Y10BC (P2/m)

This crystal was derived from Y5C (R-3m; itself a constructed crystal) by making a 1 + 1 superlattice of C and B (10-10) planes.

r2SCAN: meta-GGA DFT (VASP), gave the structure
PBEsol: plane-wave DFT (Quantum ESPRESSO), relaxed for itself
MACE-MPA-0: machine-learned potential, relaxed for itself
BLYP: plane-wave DFT (VASP), at the r2SCAN geometry

Computing times, on virtual CPUs of a shared Intel Xeon server
Method | k-points | One run
r2SCAN (VASP) | 9×5×2 | not given
PBEsol (Quantum ESPRESSO) | 9×5×2 | 3.7 min on 8 CPUs
BLYP (VASP) | 9×5×2 | not given
r2SCAN-L (VASP) | 9×5×2 | not given
MACE-MPA-0 | n/a | under 1 s on 1 CPU
One run is the wall time to compute the 12-atom cell from scratch, at fixed geometry with those k-points, plus any analysis of its bands, orbitals and charges, which differs between methods.

The formation energy's elemental references include diamond-cubic C. The density of states is a broadened average over interpolated bands, and can be 20% or more from the value at the Fermi level itself.

data_Y10BC
_symmetry_space_group_name_H-M 'P2/m'
_symmetry_Int_Tables_number 10
_cell_length_a 6.437
_cell_length_b 3.574
_cell_length_c 15.376
_cell_angle_alpha 90
_cell_angle_beta 98.73
_cell_angle_gamma 90
loop_
_atom_site_label
_atom_site_fract_x
_atom_site_fract_y
_atom_site_fract_z
B1 0.5 0 0.5
C1 0 0.5 0.5
Y1 0 0 0
Y2 0.5 0.5 0
Y3 0.1932 0 0.5888
Y4 0.2828 0.5 0.4053
Y5 0.3884 0 0.1928
Y6 0.1115 0.5 0.8097

Property | Method and value
Formation energy (eV/atom) | r2SCAN gives −0.088, PBEsol gives −0.040, MACE-MPA-0 gives −0.059
Volume per atom (Å³) | r2SCAN gives 29.14, PBEsol gives 27.26, MACE-MPA-0 gives 28.31
Bulk modulus (GPa) | MACE-MPA-0 gives 45
Density of states within 0.4 eV of E_F (states/eV per atom) | r2SCAN gives 1.30, PBEsol gives 1.34, BLYP gives 1.41

It has no band gap in r2SCAN, and the states at the Fermi level are mainly Y d and Y p.

At 0 K, MACE-MPA-0 finds no imaginary vibration in a supercell of 48 atoms.